Relaxed surfaces of NiV3O6 (Ia-3)

Miller indices refer to the conventional cell with roughly a = 9.3 Å. A slab's termination, or an adsorbate's site, needn't be the most stable one. Unless it was free, the lattice is the bulk crystal's, which may come from another functional.

A (110) slab (8 Ni, 48 O and 24 V atoms, net moment 24 μB), relaxed in r2SCAN with the first 34 atoms held:
80
Lattice="8.0425 0 0 -2.6808 7.5826 0 0 0 26.5516" pbc="T T F"
O 6.046 5.4 10.756
Ni 1.34 1.896 10.867
Ni 4.021 5.687 10.867
O 1.997 5.973 10.978
O 7.358 1.656 11.06
V -1.18 3.678 11.063
O -0.71 7.554 11.171
O 4.652 0.699 12.332
V 1.501 4.626 12.312
O 4.652 6.912 12.382
V 3.861 2.617 12.509
O 5.757 2.981 12.524
O 3.572 4.526 12.493
V -1.501 6.408 12.509
O -0.395 4.794 12.635
V 6.542 1.061 12.705
O 1.79 2.723 12.686
O -0.684 7.535 13.847
O -0.395 1.978 14.039
O 1.79 5.594 13.958
V 3.861 5.8 13.954
Ni 4.021 0 14.15
Ni -1.34 3.791 14.15
V 1.501 1.782 14.347
O 3.572 1.989 14.343
O 5.757 5.605 14.261
O 6.046 0.047 14.454
O 3.572 4.859 15.615
V -1.18 6.521 15.596
O 5.757 2.789 15.665
V 6.862 1.174 15.792
O 1.79 3.057 15.808
O -0.395 4.602 15.776
V 1.501 4.966 15.792
O 2.679 6.156 7.333
O 7.329 1.788 7.416
O 4.701 3.735 7.376
O 2.842 1.641 7.536
Ni 1.331 7.576 7.629
V 1.109 2.127 7.678
Ni -1.341 3.84 7.682
O 0.778 3.894 7.782
O -1.941 5.755 7.797
V 4.148 5.493 7.935
V 4.162 2.669 8.839
O 0.414 6.57 9.046
O 4.93 0.878 9.118
O 0.895 1.042 9.137
V 6.875 1.19 9.171
V 1.474 4.98 9.199
O 3.36 4.467 9.343
O 4.451 6.867 9.308
O 6.106 3.106 9.435
V -1.552 6.67 9.354
O 0.707 3.828 10.539
V 3.84 0.135 10.663
O 3.361 2.155 10.65
O 0.73 0.674 15.934
V 3.869 2.98 15.986
O 0.719 6.889 15.982
O 6.032 0.051 17.214
O -1.999 5.933 17.2
V 6.583 3.899 17.278
O 3.346 1.634 17.459
Ni 1.325 1.886 17.472
O -0.659 2.182 17.524
Ni 4.033 5.693 17.476
O 2.005 5.416 17.609
V 1.433 7.421 17.669
O 4.669 3.801 17.794
V 6.872 0.728 18.813
O 0.799 0.741 18.996
V 3.88 2.642 19.004
O -0.725 4.485 19
V -1.545 6.516 18.969
V 1.054 4.824 19.097
O 0.493 6.723 19.162
O 4.557 6.505 19.253
O 5.353 1.416 19.435
O 2.234 3.431 19.382

A (110) slab (8 Ni, 48 O and 24 V atoms, net moment 24 μB), relaxed in r2SCAN with the first 30 atoms held:
80
Lattice="8.0425 0 0 -2.6808 7.5826 0 0 0 27.5861" pbc="T T F"
O 4.652 0.699 12.224
V 1.501 4.626 12.205
O 4.652 6.912 12.275
V 3.861 2.617 12.401
O 5.757 2.981 12.417
O 3.572 4.526 12.386
V -1.501 6.408 12.401
O -0.395 4.794 12.528
V 6.542 1.061 12.598
O 1.79 2.723 12.578
O -0.684 7.535 13.739
V 3.861 5.8 13.847
O -0.395 1.978 13.932
O 1.79 5.594 13.85
Ni 4.021 0 14.043
Ni -1.34 3.791 14.043
V 1.501 1.782 14.239
O 3.572 1.989 14.236
O 5.757 5.605 14.154
O 6.046 0.047 14.347
O 3.572 4.859 15.508
V -1.18 6.521 15.488
O 5.757 2.789 15.558
V 6.862 1.174 15.685
O 1.79 3.057 15.7
O -0.395 4.602 15.669
V 1.501 4.966 15.685
O 0.71 0.67 15.811
V 3.861 2.957 15.881
O 0.71 6.883 15.862
O 2.904 6.464 6.979
O -0.667 1.92 7.304
O 3.197 1.859 7.528
V 1.281 2.103 7.542
Ni 4.204 0.117 7.554
Ni -1.097 3.857 7.573
O 0.876 3.921 7.643
O 6.022 5.592 7.587
V 4.218 5.816 7.844
O 0.482 6.576 8.849
O 0.991 1.022 8.98
V 6.928 1.267 9.016
V 4.172 2.686 8.952
O 3.403 4.535 8.988
V 1.453 4.945 9.098
O 5.038 0.848 9.171
O 6.048 3.146 9.183
V -1.472 6.632 9.253
O 4.497 6.934 9.272
O 0.733 3.812 10.414
O 3.333 2.151 10.536
V 3.886 0.091 10.57
O 6.018 5.366 10.626
Ni 1.332 1.858 10.793
Ni 4.02 5.699 10.788
O 7.337 1.699 10.936
O 2.023 5.95 10.85
V -1.203 3.68 10.972
O -0.676 7.493 11.018
O 6.063 0.021 17.047
O 3.322 1.581 17.127
V 6.567 3.868 17.148
O -1.99 5.897 17.092
Ni 4.02 5.682 17.345
Ni 1.348 1.926 17.394
O -0.684 2.172 17.419
O 2.021 5.485 17.488
V 1.449 7.548 17.589
O 4.641 3.77 17.68
V 6.874 0.702 18.713
V -1.606 6.534 18.836
O 0.805 0.731 18.893
O 2.148 3.223 18.901
O -0.739 4.412 18.867
V 0.992 4.802 18.915
O 0.357 6.685 18.873
O 4.984 1.215 19.013
V 3.923 2.773 19.037
O 4.566 6.491 19.156
O 4.418 3.497 20.348

A (211) slab (12 Ni, 72 O and 36 V atoms, net moment 36 μB), relaxed in r2SCAN with the first 40 atoms held:
120
Lattice="8.0425 0 0 0 13.1334 0 0 0 25.3768" pbc="T T F"
O 6.253 4.941 11.135
O 6.072 8.082 11.071
O 1.971 11.669 11.1
O 2.285 1.657 11.212
V 4.182 5.121 11.235
O 2.285 4.798 11.404
O 6.253 1.819 11.469
V 3.861 11.295 11.462
V 4.182 1.642 11.575
V 4.182 8.208 11.575
O 0.684 6.678 12.01
O 4.677 12.941 12.057
O 0.395 3.172 12.214
O 4.471 3.476 12.203
V 6.862 9.654 12.183
Ni 6.702 0 12.297
Ni 6.702 6.567 12.297
V 6.542 3.48 12.41
O 0.891 9.657 12.39
O 4.966 9.961 12.379
O 0.684 0.193 12.536
O 4.677 6.456 12.583
V 1.18 4.925 13.018
V 1.18 11.492 13.018
V 1.501 1.838 13.131
O 7.151 11.315 13.124
O 3.076 8.335 13.189
V 1.18 8.012 13.358
O 3.076 11.476 13.381
O 3.391 1.465 13.493
O 7.332 5.052 13.522
O 7.151 8.193 13.458
O 1.997 3.587 14.145
V 4.182 12.937 14.079
O 6.072 0.304 14.221
O 6.046 2.98 14.239
Ni 4.021 3.283 14.192
O 1.971 6.263 14.163
Ni 4.021 9.85 14.192
V 3.861 6.763 14.306
O 0.946 8.345 6.44
O 0.892 3.284 6.801
O 3.496 11.405 7.332
O 3.466 1.732 7.356
V 1.645 1.893 7.848
V 1.75 8.145 7.791
O 3.628 8.33 7.767
O 7.936 11.529 7.767
V 1.651 11.558 7.755
V 1.373 4.57 7.898
O 2.128 6.203 7.997
O 6.072 0.21 8.24
Ni 4.062 13.115 8.423
V 4.304 2.957 8.507
O 5.84 9.681 8.488
V 3.951 10.037 8.542
O 6.198 3.141 8.636
Ni 4.133 6.635 8.556
O 1.875 9.964 8.578
O 1.966 0.001 8.675
O 6.173 6.645 8.69
O 2.415 3.38 8.864
V 6.654 11.488 9.103
O 4.454 4.777 9.301
V 6.456 4.926 9.285
O 0.366 1.806 9.416
O 0.605 7.888 9.402
V 6.778 8.364 9.351
V 6.57 1.35 9.451
O 0.368 4.888 9.459
O 4.486 1.512 9.723
O 4.675 11.609 9.708
V 1.504 6.367 10.272
O 7.41 10.115 10.346
O 3.371 6.859 10.396
O 7.324 12.835 10.362
V 1.179 0.207 10.5
Ni 1.325 3.269 10.491
O 3.444 9.532 10.461
Ni 1.366 9.813 10.456
O 0.689 1.478 14.897
O 0.825 11.448 14.937
O 4.965 8.241 15.047
V 6.807 11.639 14.978
O 4.672 5.147 15.065
V 6.589 4.675 15.18
V 6.915 8.129 15.327
O 0.904 8.319 15.284
O 4.946 11.386 15.258
V 6.873 1.649 15.366
O 3.279 0.031 15.736
O 2.957 9.768 15.94
O 7.082 9.937 15.92
O 7.41 6.311 16.033
O 3.617 3.024 16.149
V 1.538 3.076 16.06
Ni 1.403 6.52 16.083
Ni 1.292 13.079 16.107
O 7.629 3.396 16.206
V 1.113 9.988 16.371
O 7.319 12.835 16.512
O 3.327 6.896 16.612
O 1.919 4.757 16.837
V 3.767 4.92 16.768
V 4.195 8.494 16.762
V 3.695 11.435 16.893
V 3.653 1.374 17.031
O 5.727 1.838 17.07
O 1.821 1.641 17.264
O 1.984 11.58 17.305
Ni 6.244 3.859 17.386
O 5.874 7.82 17.541
V 6.197 0.221 17.815
V 6.586 6.161 17.761
O 0.477 9.393 17.824
Ni 6.611 9.638 17.811
O 4.693 10.07 17.756
O 4.472 12.876 17.992
O 5.071 5.059 18.127
O 7.674 6.087 18.904

A (100) slab (12 Ni, 72 O and 36 V atoms, net moment 36 μB), relaxed in r2SCAN with the first 52 atoms held:
120
Lattice="9.2867 0 0 0 9.2867 0 0 0 28.4901" pbc="T T F"
O 8.173 0.957 11.651
O 1.114 3.686 11.651
O 5.757 5.601 11.651
O 3.529 8.329 11.651
O 5.601 1.387 11.923
O 3.686 3.257 11.923
O 8.329 6.03 11.923
O 0.957 7.9 11.923
O 1.387 1.114 12.08
O 7.9 3.529 12.08
O 3.257 5.757 12.08
O 6.03 8.173 12.08
V 0 2.322 12.76
V 4.643 6.965 12.76
V 6.965 0.278 13.037
V 2.322 4.366 13.037
V 6.965 4.921 13.037
V 2.322 9.009 13.037
V 4.643 2.322 13.315
V 0 6.965 13.315
O 3.257 1.114 13.995
O 6.03 3.529 13.995
O 1.387 5.757 13.995
O 7.9 8.173 13.995
O 8.329 1.387 14.152
O 0.957 3.257 14.152
O 5.601 6.03 14.152
O 3.686 7.9 14.152
O 5.757 0.957 14.424
O 3.529 3.686 14.424
O 8.173 5.601 14.424
O 1.114 8.329 14.424
V 4.366 0 15.359
V 9.009 0 15.359
Ni 2.322 2.322 15.359
Ni 6.965 2.322 15.359
V 0.278 4.643 15.359
V 4.921 4.643 15.359
Ni 2.322 6.965 15.359
Ni 6.965 6.965 15.359
O 1.114 0.957 16.294
O 8.173 3.686 16.294
O 3.529 5.601 16.294
O 5.757 8.329 16.294
O 3.686 1.387 16.567
O 5.601 3.257 16.567
O 0.957 6.03 16.567
O 8.329 7.9 16.567
O 7.9 1.114 16.724
O 1.387 3.529 16.724
O 6.03 5.757 16.724
O 3.257 8.173 16.724
O 5.5 3.021 7.409
O 0.857 6.265 7.409
O 8.286 0.982 7.521
O 1.066 3.405 7.54
O 5.71 5.881 7.54
O 3.643 8.305 7.521
V 9.254 2.263 8.256
V 4.611 7.023 8.256
V 6.665 4.472 8.372
V 2.021 4.815 8.372
V 2.44 0.043 8.515
V 7.083 9.244 8.515
V 4.767 2.494 8.812
V 0.124 6.793 8.812
O 8.169 3.252 9.344
O 3.212 3.56 9.315
O 7.855 5.727 9.315
O 3.526 6.034 9.344
O 6.127 1.21 9.414
O 1.062 1.322 9.406
O 5.705 7.965 9.406
O 1.484 8.077 9.414
O 3.649 1.016 9.596
O 8.292 8.271 9.596
O 5.697 3.7 9.92
O 1.053 5.587 9.92
V 4.949 0.018 10.717
Ni 2.352 2.336 10.705
V 8.909 4.574 10.706
V 4.266 4.712 10.706
Ni 6.995 6.95 10.705
V 0.306 9.269 10.717
Ni 6.965 2.346 10.79
Ni 2.322 6.94 10.79
V 0.007 2.32 17.389
V 4.65 6.967 17.389
V 6.983 4.362 17.629
V 2.34 4.925 17.629
V 2.332 0.299 17.72
V 6.975 8.988 17.72
V 4.684 2.264 17.944
V 0.04 7.023 17.944
O 3.36 3.53 18.463
O 8.003 5.757 18.463
O 5.956 1.024 18.817
O 1.053 1.551 18.794
O 8.326 3.317 18.83
O 3.682 5.97 18.83
O 5.696 7.736 18.794
O 1.312 8.262 18.817
O 3.459 1.079 19.138
O 5.834 3.6 19.144
O 1.191 5.687 19.144
O 8.102 8.208 19.138
V 9.186 0.328 19.711
V 4.543 8.959 19.711
Ni 7.136 2.164 19.842
Ni 2.493 7.123 19.842
Ni 2.366 2.621 19.931
V 4.561 4.646 19.936
V 9.205 4.64 19.936
Ni 7.01 6.665 19.931
O 0.927 3.601 20.745
O 5.57 5.685 20.745
O 8.324 1.125 20.911
O 3.68 8.162 20.911
O 3.681 3.753 21.01
O 8.325 5.533 21.01
